Relaxed crystal structures

NaTbCl4 (P-1), relaxed in vdW-DF-cx:
{"group": "P-1", "cell": {"a": 6.5, "b": 6.996, "c": 6.658, "alpha": 90.6, "beta": 100.39, "gamma": 88.28}, "sites": [["Tb", "2i", 0.2899, 0.056, 0.2002], ["Na", "2i", 0.2756, 0.4569, 0.691], ["Cl", "2i", 0.1078, 0.3747, 0.2782], ["Cl", "2i", 0.0749, 0.1116, 0.8046], ["Cl", "2i", 0.41, 0.789, 0.4965], ["Cl", "2i", 0.4441, 0.7546, 0.9977]]}

TbLuCl6 (P-6), relaxed in vdW-DF-cx:
{"group": "P-6", "cell": {"a": 7.32, "c": 3.922}, "sites": [["Tb", "1c", "1/3", "2/3", 0], ["Lu", "1f", "2/3", "1/3", 0.5], ["Cl", "3j", 0.3942, 0.3014, 0], ["Cl", "3k", 0.614, 0.7018, 0.5]]}

Tb2Cl5F (Pm), relaxed in vdW-DF-cx:
{"group": "Pm", "cell": {"a": 7.413, "b": 3.769, "c": 7.229, "beta": 118.01}, "sites": [["Tb", "1a", 0.339, 0, 0.661], ["Tb", "1b", 0.634, 0.5, 0.3162], ["F", "1a", 0.4721, 0, 0.3226], ["Cl", "1b", 0.6222, 0.5, 0.6943], ["Cl", "1a", 0.6995, 0, 0.0734], ["Cl", "1a", 0.9215, 0, 0.5793], ["Cl", "1b", 0.2881, 0.5, 0.9129], ["Cl", "1b", 0.145, 0.5, 0.3664]]}

TbYCl6 (P-6), relaxed in vdW-DF-cx:
{"group": "P-6", "cell": {"a": 7.294, "c": 4.007}, "sites": [["Tb", "1c", "1/3", "2/3", 0], ["Y", "1f", "2/3", "1/3", 0.5], ["Cl", "3j", 0.3891, 0.3005, 0], ["Cl", "3k", 0.6124, 0.7005, 0.5]]}

YCl3 (P63/m), relaxed in vdW-DF-cx:
{"group": "P6_3/m", "cell": {"a": 7.304, "c": 3.991}, "sites": [["Y", "2c", "1/3", "2/3", 0.25], ["Cl", "6h", 0.389, 0.0889, 0.25]]}
